Relaxed crystal structures

Fe10AlB3 (Fm-3m), relaxed in r2SCAN:
{"group": "Fm-3m", "cell": {"a": 10.638}, "sites": [["Fe", "32f", 0.3852, 0.3852, 0.3852], ["Fe", "48h", 0, 0.1697, 0.1697], ["Al", "8c", 0.25, 0.25, 0.25], ["B", "24e", 0.2735, 0, 0]]}

Fe4CoSiB2 (I4/mcm), relaxed in r2SCAN:
{"group": "I4/mcm", "cell": {"a": 5.522, "c": 10.173}, "sites": [["Fe", "16l", 0.1661, 0.6661, 0.1396], ["Co", "4c", 0, 0, 0], ["Si", "4a", 0, 0, 0.25], ["B", "8h", 0.3792, 0.8792, 0]]}

Fe6Si2B (P-62m), relaxed in r2SCAN:
{"group": "P-62m", "cell": {"a": 6.157, "c": 2.931}, "sites": [["Fe", "3f", 0.2424, 0, 0], ["Fe", "3g", 0.6154, 0, 0.5], ["Si", "2c", "1/3", "2/3", 0], ["B", "1b", 0, 0, 0.5]]}

Fe5Si2B (I4/mcm), relaxed in PBEsol:
{"group": "I4/mcm", "cell": {"a": 8.594, "c": 4.341}, "sites": [["Fe", "4b", 0, 0.5, 0.25], ["Fe", "16k", 0.0714, 0.2082, 0], ["Si", "8h", 0.1682, 0.6682, 0], ["B", "4a", 0, 0, 0.25]]}

Fe3CoB4 (Pm), relaxed in r2SCAN:
{"group": "Pm", "cell": {"a": 4.012, "b": 2.949, "c": 5.389, "beta": 90.88}, "sites": [["Fe", "1a", 0, 0, 0], ["Fe", "1a", 0.2509, 0, 0.5112], ["Fe", "1b", 0.4905, 0.5, 0.8672], ["Co", "1b", 0.751, 0.5, 0.3609], ["B", "1a", 0.498, 0, 0.1586], ["B", "1a", 0.7544, 0, 0.6405], ["B", "1b", 0.2572, 0.5, 0.2259], ["B", "1b", 0.9825, 0.5, 0.715]]}
